Relaxed structures from a DFT study of Zn on Al's site in Al (Fm-3m)

They can include metastable forms and reference structures, such as a clean host or a free molecule. Learned potentials proposed many of the starting structures, and made any amorphous part.

A periodic cell (Al215Zn), relaxed in r2SCAN:
216
Lattice="0 11.9864 11.9864 11.9864 0 11.9864 11.9864 11.9864 0" pbc="T T T"
Zn 0 0 0
Al 1.994 1.994 0
Al 3.995 3.995 0
Al 5.993 5.993 0
Al 7.992 7.992 0
Al 9.993 9.993 0
Al 1.994 0 1.994
Al 0 1.994 1.994
Al 3.994 1.998 1.998
Al 1.998 3.994 1.998
Al 5.993 3.996 1.998
Al 3.996 5.993 1.998
Al 7.991 5.994 1.998
Al 5.994 7.991 1.998
Al 9.989 7.992 1.998
Al 7.992 9.989 1.998
Al 11.986 9.993 1.994
Al 9.993 11.986 1.994
Al 3.995 0 3.995
Al 1.998 1.998 3.994
Al 5.993 1.998 3.996
Al 0 3.995 3.995
Al 3.996 3.996 3.996
Al 7.991 3.995 3.995
Al 1.998 5.993 3.996
Al 5.993 5.993 3.996
Al 9.988 5.994 3.996
Al 3.995 7.991 3.995
Al 7.99 7.99 3.996
Al 11.986 7.992 3.995
Al 5.994 9.988 3.996
Al 9.989 9.989 3.994
Al 13.984 9.989 3.994
Al 7.992 11.986 3.995
Al 11.986 11.986 3.997
Al 9.989 13.984 3.994
Al 5.993 0 5.993
Al 3.996 1.998 5.993
Al 7.991 1.998 5.994
Al 1.998 3.996 5.993
Al 5.993 3.996 5.993
Al 9.988 3.996 5.994
Al 0 5.993 5.993
Al 3.996 5.993 5.993
Al 7.99 5.993 5.993
Al 11.986 5.993 5.993
Al 1.998 7.991 5.994
Al 5.993 7.99 5.993
Al 9.988 7.991 5.993
Al 13.985 7.991 5.993
Al 3.996 9.988 5.994
Al 7.991 9.988 5.993
Al 11.986 9.989 5.992
Al 15.982 9.988 5.993
Al 5.993 11.986 5.993
Al 9.989 11.986 5.992
Al 13.984 11.986 5.992
Al 7.991 13.985 5.993
Al 11.986 13.984 5.992
Al 9.988 15.982 5.993
Al 7.992 0 7.992
Al 5.994 1.998 7.991
Al 9.989 1.998 7.992
Al 3.995 3.995 7.991
Al 7.99 3.996 7.99
Al 11.986 3.995 7.992
Al 1.998 5.994 7.991
Al 5.993 5.993 7.99
Al 9.988 5.993 7.991
Al 13.985 5.993 7.991
Al 0 7.992 7.992
Al 3.996 7.99 7.99
Al 7.991 7.991 7.991
Al 11.986 7.991 7.991
Al 15.982 7.991 7.991
Al 1.998 9.989 7.992
Al 5.993 9.988 7.991
Al 9.989 9.989 7.99
Al 13.984 9.989 7.99
Al 17.98 9.988 7.991
Al 3.995 11.986 7.992
Al 7.991 11.986 7.991
Al 11.986 11.986 7.99
Al 15.982 11.986 7.991
Al 5.993 13.985 7.991
Al 9.989 13.984 7.99
Al 13.984 13.984 7.99
Al 7.991 15.982 7.991
Al 11.986 15.982 7.991
Al 9.988 17.98 7.991
Al 9.993 0 9.993
Al 7.992 1.998 9.989
Al 11.986 1.994 9.993
Al 5.994 3.996 9.988
Al 9.989 3.994 9.989
Al 13.984 3.994 9.989
Al 3.996 5.994 9.988
Al 7.991 5.993 9.988
Al 11.986 5.992 9.989
Al 15.982 5.993 9.988
Al 1.998 7.992 9.989
Al 5.993 7.991 9.988
Al 9.989 7.99 9.989
Al 13.984 7.99 9.989
Al 17.98 7.991 9.988
Al 0 9.993 9.993
Al 3.994 9.989 9.989
Al 7.99 9.989 9.989
Al 11.986 9.989 9.989
Al 15.983 9.989 9.989
Al 19.978 9.989 9.989
Al 1.994 11.986 9.993
Al 5.992 11.986 9.989
Al 9.989 11.986 9.989
Al 13.984 11.986 9.989
Al 17.98 11.986 9.989
Al 3.994 13.984 9.989
Al 7.99 13.984 9.989
Al 11.986 13.984 9.989
Al 15.983 13.984 9.989
Al 5.993 15.982 9.988
Al 9.989 15.983 9.989
Al 13.984 15.983 9.989
Al 7.991 17.98 9.988
Al 11.986 17.98 9.989
Al 9.989 19.978 9.989
Al 9.993 1.994 11.986
Al 7.992 3.995 11.986
Al 11.986 3.997 11.986
Al 5.993 5.993 11.986
Al 9.989 5.992 11.986
Al 13.984 5.992 11.986
Al 3.995 7.992 11.986
Al 7.991 7.991 11.986
Al 11.986 7.99 11.986
Al 15.982 7.991 11.986
Al 1.994 9.993 11.986
Al 5.992 9.989 11.986
Al 9.989 9.989 11.986
Al 13.984 9.989 11.986
Al 17.98 9.989 11.986
Al 3.997 11.986 11.986
Al 7.99 11.986 11.986
Al 11.986 11.986 11.986
Al 15.983 11.986 11.986
Al 19.976 11.986 11.986
Al 5.992 13.984 11.986
Al 9.989 13.984 11.986
Al 13.984 13.984 11.986
Al 17.98 13.984 11.986
Al 7.991 15.982 11.986
Al 11.986 15.983 11.986
Al 15.982 15.982 11.986
Al 9.989 17.98 11.986
Al 13.984 17.98 11.986
Al 11.986 19.976 11.986
Al 9.989 3.994 13.984
Al 7.991 5.993 13.985
Al 11.986 5.992 13.984
Al 5.993 7.991 13.985
Al 9.989 7.99 13.984
Al 13.984 7.99 13.984
Al 3.994 9.989 13.984
Al 7.99 9.989 13.984
Al 11.986 9.989 13.984
Al 15.983 9.989 13.984
Al 5.992 11.986 13.984
Al 9.989 11.986 13.984
Al 13.984 11.986 13.984
Al 17.98 11.986 13.984
Al 7.99 13.984 13.984
Al 11.986 13.984 13.984
Al 15.983 13.984 13.984
Al 19.978 13.984 13.984
Al 9.989 15.983 13.984
Al 13.984 15.983 13.984
Al 17.98 15.982 13.985
Al 11.986 17.98 13.984
Al 15.982 17.98 13.985
Al 13.984 19.978 13.984
Al 9.988 5.993 15.982
Al 7.991 7.991 15.982
Al 11.986 7.991 15.982
Al 5.993 9.988 15.982
Al 9.989 9.989 15.983
Al 13.984 9.989 15.983
Al 7.991 11.986 15.982
Al 11.986 11.986 15.983
Al 15.982 11.986 15.982
Al 9.989 13.984 15.983
Al 13.984 13.984 15.983
Al 17.98 13.985 15.982
Al 11.986 15.982 15.982
Al 15.982 15.982 15.982
Al 19.977 15.983 15.983
Al 13.985 17.98 15.982
Al 17.98 17.98 15.983
Al 15.983 19.977 15.983
Al 9.988 7.991 17.98
Al 7.991 9.988 17.98
Al 11.986 9.989 17.98
Al 9.989 11.986 17.98
Al 13.984 11.986 17.98
Al 11.986 13.984 17.98
Al 15.982 13.985 17.98
Al 13.985 15.982 17.98
Al 17.98 15.983 17.98
Al 15.983 17.98 17.98
Al 19.976 17.98 17.98
Al 17.98 19.976 17.98
Al 9.989 9.989 19.978
Al 11.986 11.986 19.976
Al 13.984 13.984 19.978
Al 15.983 15.983 19.977
Al 17.98 17.98 19.976
Al 19.977 19.977 19.977
